Relaxed structures: P63/mmc Hf(10-11) on Fm-3m Au(110)

4 cells of Hf(10-11) on 6 of Au(110), with [11-2-3] along [1-10]; the film is strained by +1.4% and −3.0% in the plane and +0.5% along its normal. The learned potential PET-MAD placed the film on the substrate, for up to three pairs of terminations. DFT then relaxed up to 6 Å on each side of the interface, with the rest of the substrate held and the rest of the film rigid, and the same atoms of each slab alone.

The interface (Au48Hf40), relaxed in r2SCAN+rVV10:
88
Lattice="-5.8147 0 0 -2.9074 -12.3348 0 0 0 35.84" pbc="T T F"
Au -7.262 -10.282 6.896
Au -4.355 -10.282 6.896
Au -7.262 -6.171 6.896
Au -4.355 -6.171 6.896
Au -4.355 -2.059 6.896
Au -1.448 -2.059 6.896
Au -5.81 -8.227 8.154
Au -2.903 -8.227 8.154
Au -5.81 -4.115 8.154
Au -2.903 -4.115 8.154
Au -5.81 -0.004 8.154
Au -2.903 -0.004 8.154
Au -7.264 -10.28 9.738
Au -4.357 -10.28 9.738
Au -7.264 -6.169 9.738
Au -4.357 -6.169 9.738
Au -4.357 -2.057 9.738
Au -1.45 -2.057 9.738
Au -5.813 -8.223 11.153
Au -2.906 -8.223 11.153
Au -5.813 -4.111 11.153
Au -2.906 -4.111 11.153
Au -5.813 0.001 11.153
Au -2.906 0.001 11.153
Au -4.457 -10.252 12.523
Au -4.35 -6.216 12.463
Au -7.166 -6.156 12.642
Au -4.318 -2.045 12.566
Au -1.468 -2.005 12.602
Au -7.374 -10.302 12.654
Au -3.078 -4.188 13.943
Au -2.688 -8.167 14.105
Au -5.997 -12.05 14.302
Au -5.781 -3.723 14.354
Au -5.628 -0.761 14.547
Au -5.889 -8.912 14.681
Au -3.676 -10.626 15.062
Au -4.577 -6.408 15.089
Au -2.101 -2.101 15.4
Au -1.423 -5.771 15.478
Au -7.443 -10.39 16.81
Au -3.523 -4.232 16.791
Au -2.71 -7.665 16.934
Au -4.155 -0.969 16.864
Au -1.125 -0.21 17.229
Au -4.789 -9.545 17.344
Au -6.252 -3.493 17.26
Au -5.521 -6.608 17.572
Hf -1.923 -5.502 18.772
Hf -2.591 -2.395 18.769
Hf -6.133 -11.677 18.951
Hf -6.887 -8.628 18.977
Hf -3.217 -10.795 19.346
Hf -5.48 -1.562 19.325
Hf -4.747 -4.617 19.396
Hf -3.947 -7.759 19.5
Hf -6.109 -6.736 21.336
Hf -1.03 -3.638 21.313
Hf -1.727 -0.564 21.337
Hf -5.34 -9.848 21.374
Hf -7.515 -12.04 21.721
Hf -3.156 -5.855 21.721
Hf -3.895 -2.758 21.682
Hf -2.405 -8.982 21.769
Hf -3.731 -10.998 23.761
Hf -4.458 -7.914 23.761
Hf -5.185 -4.831 23.761
Hf -5.912 -1.747 23.761
Hf -6.619 -10.14 24.159
Hf -7.346 -7.056 24.159
Hf -2.258 -3.972 24.159
Hf -2.985 -0.888 24.159
Hf -7.954 -12.201 26.189
Hf -2.866 -9.117 26.189
Hf -3.593 -6.033 26.189
Hf -4.32 -2.949 26.189
Hf -5.031 -11.303 26.656
Hf -5.758 -8.22 26.656
Hf -6.485 -5.136 26.656
Hf -1.397 -2.052 26.656
Hf -7.167 -10.352 28.565
Hf -2.079 -7.269 28.565
Hf -2.806 -4.185 28.565
Hf -3.533 -1.101 28.565
Hf -4.197 -9.437 28.927
Hf -4.923 -6.353 28.927
Hf -5.65 -3.269 28.927
Hf -0.562 -0.185 28.927

The strained slab of P63/mmc Hf(10-11) alone (Hf40), relaxed in r2SCAN+rVV10:
40
Lattice="-5.8147 0 0 -2.9074 -12.3348 0 0 0 23.04" pbc="T T F"
Hf -6.272 -11.718 6.538
Hf -6.998 -8.634 6.538
Hf -1.911 -5.551 6.538
Hf -2.638 -2.467 6.538
Hf -3.304 -10.793 6.924
Hf -4.031 -7.709 6.924
Hf -4.758 -4.626 6.924
Hf -5.484 -1.542 6.924
Hf -5.437 -9.864 8.864
Hf -6.164 -6.781 8.864
Hf -1.076 -3.697 8.864
Hf -1.803 -0.613 8.864
Hf -7.587 -12.043 9.27
Hf -2.499 -8.959 9.27
Hf -3.225 -5.875 9.27
Hf -3.952 -2.792 9.27
Hf -3.789 -11.012 11.32
Hf -4.516 -7.928 11.32
Hf -5.242 -4.844 11.32
Hf -5.969 -1.761 11.32
Hf -6.676 -10.153 11.718
Hf -7.403 -7.069 11.718
Hf -2.315 -3.986 11.718
Hf -3.042 -0.902 11.718
Hf -8.012 -12.214 13.749
Hf -2.924 -9.13 13.749
Hf -3.651 -6.047 13.749
Hf -4.377 -2.963 13.749
Hf -5.088 -11.317 14.216
Hf -5.815 -8.233 14.216
Hf -6.542 -5.15 14.216
Hf -1.454 -2.066 14.216
Hf -7.224 -10.366 16.125
Hf -2.137 -7.282 16.125
Hf -2.864 -4.199 16.125
Hf -3.59 -1.115 16.125
Hf -4.254 -9.45 16.487
Hf -4.981 -6.367 16.487
Hf -5.708 -3.283 16.487
Hf -0.62 -0.199 16.487
